Relaxed structures from a DFT study of an adlayer of CH3 on Ni(111)

They can include metastable forms and reference structures, such as a clean host or a free molecule. Learned potentials proposed many of the starting structures, and made any amorphous part.

A slab (C11H33Ni64, net moment 36.8 μB), relaxed in rev-vdW-DF2 with the first 32 atoms held:
108
Lattice="9.8909 0 0 -4.9455 8.5658 0 0 0 22.5" pbc="T T F"
Ni 0 0 6
Ni 2.473 0 6
Ni 4.946 0 6
Ni 7.418 0 6
Ni -1.236 2.141 6
Ni 1.236 2.141 6
Ni 3.709 2.141 6
Ni 6.182 2.141 6
Ni -2.473 4.283 6
Ni 0 4.283 6
Ni 2.473 4.283 6
Ni 4.946 4.283 6
Ni -3.709 6.424 6
Ni -1.236 6.424 6
Ni 1.236 6.424 6
Ni 3.709 6.424 6
Ni 0 1.428 8.019
Ni 2.473 1.428 8.019
Ni 4.946 1.428 8.019
Ni 7.418 1.428 8.019
Ni -1.236 3.569 8.019
Ni 1.236 3.569 8.019
Ni 3.709 3.569 8.019
Ni 6.182 3.569 8.019
Ni -2.473 5.71 8.019
Ni 0 5.71 8.019
Ni 2.473 5.71 8.019
Ni 4.946 5.71 8.019
Ni -3.709 7.852 8.019
Ni -1.236 7.852 8.019
Ni 1.236 7.852 8.019
Ni 3.709 7.852 8.019
Ni 1.237 0.705 10.044
Ni 3.71 0.725 10.034
Ni 6.184 0.707 10.035
Ni 2.483 2.847 10.016
Ni 0.013 2.874 10.02
Ni 1.223 4.995 10.035
Ni 3.717 5 10.001
Ni 6.202 4.985 10.025
Ni -2.478 7.127 10.022
Ni 0.012 7.123 10.031
Ni 4.941 7.157 10.032
Ni 8.666 0.716 10.06
Ni 4.96 2.847 10.057
Ni 7.433 2.865 10.055
Ni -1.212 4.986 10.07
Ni 2.475 7.149 10.053
Ni 2.47 4.277 11.931
Ni 2.469 0.007 12.02
Ni 1.243 2.149 11.993
Ni -1.155 2.184 12.003
Ni 4.953 4.266 12.016
Ni -1.248 6.436 11.997
Ni 3.701 6.434 12.017
Ni 6.141 6.418 12.01
Ni -0.026 8.553 12.017
Ni 7.409 0.035 12.091
Ni 6.206 2.12 12.05
Ni -2.462 4.32 12.104
Ni 1.259 6.398 12.078
Ni 0.024 0.005 12.206
Ni 3.694 2.182 12.15
H 0.312 4.061 13.27
C 0.295 3.002 13.524
C 4.795 5.595 13.583
C -1.254 7.83 13.596
C 6.926 1.032 13.787
H -0.691 2.658 13.892
H 6.264 1.913 13.973
C -2.251 4.507 14.041
H 4.885 4.56 13.984
C 1.45 5.938 13.966
H 3.876 6.025 14.026
H 5.63 6.166 14.017
H -1.288 6.805 14.014
H -2.154 8.34 13.999
C 3.547 2.429 14.084
H -0.392 8.334 14.079
H 1.097 2.65 14.192
H -1.174 4.758 14.189
H 2.033 5.031 14.187
C -4.821 8.512 14.166
H 6.452 0.2 14.333
H 7.878 1.259 14.283
H 0.4 5.795 14.327
H 3.179 3.42 14.389
H 2.853 1.674 14.485
H 7.404 3.538 14.498
H -3.948 7.958 14.543
H 4.164 8.009 14.535
H 0.166 0.952 14.592
H 4.528 2.279 14.562
H -2.826 5.282 14.559
H 1.876 6.764 14.562
Ni -0.056 4.309 15.647
H -0.815 2.052 16.257
H 2.249 4.692 16.355
H -1.552 6.089 16.442
H 1.822 2.932 16.483
H 7.822 3.311 16.642
C -1.01 3.03 16.719
C 1.507 3.961 16.707
H 0.189 6.538 16.69
C -0.573 5.756 16.814
H -0.68 3.04 17.762
H 1.318 4.088 17.778
H -0.639 5.437 17.86

A slab (C11H33Ni64, net moment 33.7 μB), relaxed in rev-vdW-DF2 with the first 32 atoms held:
108
Lattice="9.8909 0 0 -4.9455 8.5658 0 0 0 22.5" pbc="T T F"
Ni 0 0 6
Ni 2.473 0 6
Ni 4.946 0 6
Ni 7.418 0 6
Ni -1.236 2.141 6
Ni 1.236 2.141 6
Ni 3.709 2.141 6
Ni 6.182 2.141 6
Ni -2.473 4.283 6
Ni 0 4.283 6
Ni 2.473 4.283 6
Ni 4.946 4.283 6
Ni -3.709 6.424 6
Ni -1.236 6.424 6
Ni 1.236 6.424 6
Ni 3.709 6.424 6
Ni 0 1.428 8.019
Ni 2.473 1.428 8.019
Ni 4.946 1.428 8.019
Ni 7.418 1.428 8.019
Ni -1.236 3.569 8.019
Ni 1.236 3.569 8.019
Ni 3.709 3.569 8.019
Ni 6.182 3.569 8.019
Ni -2.473 5.71 8.019
Ni 0 5.71 8.019
Ni 2.473 5.71 8.019
Ni 4.946 5.71 8.019
Ni -3.709 7.852 8.019
Ni -1.236 7.852 8.019
Ni 1.236 7.852 8.019
Ni 3.709 7.852 8.019
Ni 3.725 0.723 10.03
Ni 6.194 0.715 10.016
Ni 8.658 0.701 10.006
Ni 0.007 2.844 10.027
Ni 4.934 2.872 10.032
Ni 7.402 2.876 9.998
Ni -1.26 4.994 10.045
Ni 1.255 4.982 10.019
Ni 0.013 7.138 9.991
Ni 2.495 7.129 10.023
Ni 4.964 7.124 9.995
Ni -2.466 7.157 10.032
Ni 1.258 0.734 10.066
Ni 2.459 2.851 10.05
Ni 3.722 4.959 10.093
Ni 6.193 4.97 10.15
Ni 8.619 2.123 11.921
Ni 9.88 0.001 11.989
Ni 6.181 2.136 11.965
Ni -0.017 4.303 11.957
Ni 1.271 6.408 11.98
Ni 3.752 6.417 12.005
Ni -3.659 6.491 12.023
Ni -1.215 6.473 11.984
Ni 0.061 8.547 12.002
Ni 2.477 0.07 12.21
H 3.512 1.51 12.236
Ni 2.4 4.296 12.219
Ni 2.504 8.527 12.164
Ni 1.043 2.171 12.339
H 3.663 3.104 12.305
Ni 5.039 4.325 12.401
Ni -2.38 4.347 12.526
C 2.883 2.317 12.767
H 5.278 1.261 13.136
C 7.361 2.677 13.323
C 0.067 7.111 13.499
C 5.004 7.16 13.503
H 8.344 2.121 13.57
H 3.085 2.264 13.855
H -0.816 6.588 13.886
H 0.938 6.588 13.916
H 4.111 6.688 13.94
H 5.014 8.192 13.896
H 5.883 6.665 13.957
H 0.058 8.098 13.983
Ni 5.146 2.486 14.147
C 2.044 4.718 14.116
C 2.551 8.475 14.136
C -2.39 8.437 14.172
C 0.529 2.207 14.257
H 6.966 2.545 14.374
C 5.012 4.453 14.406
H 0.986 4.71 14.386
C -1.813 4.754 14.412
H 2.466 5.673 14.447
H 3.425 0.45 14.49
H 8.382 0.402 14.548
H 6.616 0.452 14.473
H -0.089 3.07 14.503
H -0.726 4.833 14.495
H -2.288 7.416 14.539
H 2.518 7.462 14.549
H 1.659 0.3 14.612
H -0.009 1.305 14.573
H 4.171 5.101 14.638
H 2.534 3.913 14.673
H -2.255 5.722 14.677
H 1.456 2.265 14.835
H 5.921 4.92 14.779
H 4.77 3.636 15.218
H -2.14 4.033 15.173
H 5.09 0.376 15.791
C 5.045 1.471 15.864
H 4.103 1.744 16.367
H 5.888 1.813 16.487

A slab (C11H33Ni64, net moment 35.8 μB), relaxed in rev-vdW-DF2 with the first 32 atoms held:
108
Lattice="9.8909 0 0 -4.9455 8.5658 0 0 0 22.5" pbc="T T F"
Ni 0 0 6
Ni 2.473 0 6
Ni 4.946 0 6
Ni 7.418 0 6
Ni -1.236 2.141 6
Ni 1.236 2.141 6
Ni 3.709 2.141 6
Ni 6.182 2.141 6
Ni -2.473 4.283 6
Ni 0 4.283 6
Ni 2.473 4.283 6
Ni 4.946 4.283 6
Ni -3.709 6.424 6
Ni -1.236 6.424 6
Ni 1.236 6.424 6
Ni 3.709 6.424 6
Ni 0 1.428 8.019
Ni 2.473 1.428 8.019
Ni 4.946 1.428 8.019
Ni 7.418 1.428 8.019
Ni -1.236 3.569 8.019
Ni 1.236 3.569 8.019
Ni 3.709 3.569 8.019
Ni 6.182 3.569 8.019
Ni -2.473 5.71 8.019
Ni 0 5.71 8.019
Ni 2.473 5.71 8.019
Ni 4.946 5.71 8.019
Ni -3.709 7.852 8.019
Ni -1.236 7.852 8.019
Ni 1.236 7.852 8.019
Ni 3.709 7.852 8.019
Ni 1.249 0.689 10.024
Ni 2.493 2.828 10.02
Ni 4.925 2.845 10.023
Ni 0.002 2.858 10.042
Ni 7.41 2.852 10.02
Ni 3.683 4.988 10.049
Ni 6.206 5.007 9.992
Ni 0.015 7.133 10.017
Ni 4.942 7.14 9.992
Ni -2.452 7.158 10.023
Ni 3.704 0.71 10.054
Ni 6.174 0.707 10.06
Ni 8.643 0.723 10.056
Ni -1.204 4.992 10.061
Ni 1.25 4.954 10.092
Ni 2.467 7.142 10.059
Ni 1.231 2.107 11.932
Ni 5.001 4.343 11.949
Ni 6.129 2.142 12.038
Ni -1.221 2.164 12.025
Ni -2.482 4.308 12.016
Ni 1.29 6.348 12.027
Ni -1.24 6.433 11.99
Ni 3.738 6.422 12.036
Ni -3.704 6.467 11.952
Ni -0.037 8.53 12.039
Ni 4.913 8.546 12.005
Ni 2.599 4.054 12.144
Ni 7.391 0.013 12.186
Ni 0.025 4.276 12.326
H 4.725 1.519 12.61
H 1.667 1.52 13.436
C 6.056 3.65 13.493
H -2.082 8.485 13.527
C 2.311 2.495 13.593
C 5.114 7.176 13.569
C -1.21 7.807 13.564
Ni 4.306 2.94 13.718
C 0.869 5.439 13.834
H 1.258 6.494 13.842
H -1.526 6.75 13.794
H 8.546 2.224 13.875
H 6.516 2.719 13.928
C -0.808 3.207 13.852
H -3.846 6.669 13.925
H 5.142 8.206 13.998
H 3.14 1.841 14.121
H 4.273 6.654 14.072
C 7.317 0.102 14.155
H 6.377 4.469 14.161
H -0.343 8.109 14.214
H 1.638 4.849 14.347
H 1.805 2.975 14.438
H -1.478 3.908 14.368
H 6.424 0.644 14.507
H 0.074 3.05 14.483
H -0.026 5.488 14.465
H 8.203 0.607 14.566
H 2.361 7.657 14.592
H 4.08 4.974 15.236
C 4.165 3.893 15.419
Ni -1.647 8.449 15.614
H -2.95 6.309 15.851
H 1.084 0.556 16.01
H 3.266 3.546 15.952
H 5.059 3.708 16.036
H -1.169 6.044 16.095
C -2.034 6.68 16.334
C 1.965 0.748 16.651
H 2.168 1.825 16.728
H 0.439 8.405 16.737
H 4.741 1.542 16.756
C 4.518 0.485 16.955
H -2.172 6.757 17.419
H 1.816 0.313 17.645
H 4.17 0.342 17.983

A slab (C11H33Ni64, net moment 36 μB), relaxed in rev-vdW-DF2 with the first 32 atoms held:
108
Lattice="9.8909 0 0 -4.9455 8.5658 0 0 0 22.5" pbc="T T F"
Ni 0 0 6
Ni 2.473 0 6
Ni 4.946 0 6
Ni 7.418 0 6
Ni -1.236 2.141 6
Ni 1.236 2.141 6
Ni 3.709 2.141 6
Ni 6.182 2.141 6
Ni -2.473 4.283 6
Ni 0 4.283 6
Ni 2.473 4.283 6
Ni 4.946 4.283 6
Ni -3.709 6.424 6
Ni -1.236 6.424 6
Ni 1.236 6.424 6
Ni 3.709 6.424 6
Ni 0 1.428 8.019
Ni 2.473 1.428 8.019
Ni 4.946 1.428 8.019
Ni 7.418 1.428 8.019
Ni -1.236 3.569 8.019
Ni 1.236 3.569 8.019
Ni 3.709 3.569 8.019
Ni 6.182 3.569 8.019
Ni -2.473 5.71 8.019
Ni 0 5.71 8.019
Ni 2.473 5.71 8.019
Ni 4.946 5.71 8.019
Ni -3.709 7.852 8.019
Ni -1.236 7.852 8.019
Ni 1.236 7.852 8.019
Ni 3.709 7.852 8.019
Ni 3.706 0.707 10.016
Ni 6.193 0.723 10.002
Ni 8.681 0.721 10.049
Ni 2.463 2.842 10.038
Ni 4.951 2.869 10.034
Ni 1.224 4.975 10.031
Ni 3.721 4.974 10.012
Ni -2.481 7.127 10.028
Ni -0.007 7.128 10.001
Ni 2.482 7.135 9.984
Ni 4.963 7.143 10.034
Ni 1.234 0.721 10.082
Ni 0.006 2.854 10.125
Ni 7.432 2.855 10.051
Ni -1.226 4.984 10.072
Ni 6.172 4.979 10.056
Ni 3.722 6.369 11.938
Ni 3.729 2.117 11.979
Ni 6.155 2.153 12.021
Ni 2.469 4.28 11.985
Ni 7.397 4.266 12.046
Ni -1.257 6.425 12.042
Ni 1.23 6.401 11.961
Ni 2.494 8.549 11.97
Ni 0.039 8.552 11.977
Ni 8.607 2.124 12.144
Ni 6.154 6.36 12.059
Ni -2.46 8.52 12.056
Ni 4.943 8.516 12.147
Ni 1.277 2.131 12.2
Ni 0.005 4.325 12.274
H 6.536 5.162 13.209
H 4.578 4.673 13.442
C 3.586 5.185 13.498
C 1.389 7.725 13.51
C 4.958 2.256 13.627
C -1.774 7.697 13.749
H 3.911 2.592 13.799
H 1.373 6.654 13.816
H 2.851 4.432 13.862
H -1.179 6.778 13.947
H 2.334 8.111 13.932
C 7.944 2.077 14.002
H 5.568 3.128 13.969
C 4.92 7.998 14.026
C 1.671 2.125 14.125
H 0.582 8.203 14.078
C -0.249 4.579 14.248
H 3.495 6.01 14.218
H 5.328 6.985 14.25
H -1.228 8.515 14.238
H 5.129 1.435 14.334
H 7.177 1.361 14.3
H -1.314 4.83 14.319
H -2.72 7.554 14.277
H 2.36 1.332 14.434
H 7.634 3.066 14.363
H -0.159 3.507 14.392
H 0.615 0.151 14.542
H -1.012 1.779 14.491
H 2.045 3.078 14.516
H 3.922 8.036 14.48
H 0.704 1.946 14.602
Ni 5.604 5.085 14.836
H 1.603 5.159 15.324
C 0.51 5.271 15.369
H 0.28 6.339 15.481
H -2.235 6.087 15.732
H 3.803 3.716 15.829
C -2.959 5.381 16.165
C 4.559 4.374 16.282
H 0.195 4.794 16.316
H -2.46 4.437 16.431
H 4.073 5.229 16.779
H 5.146 3.808 17.016
H 6.494 5.828 17.069
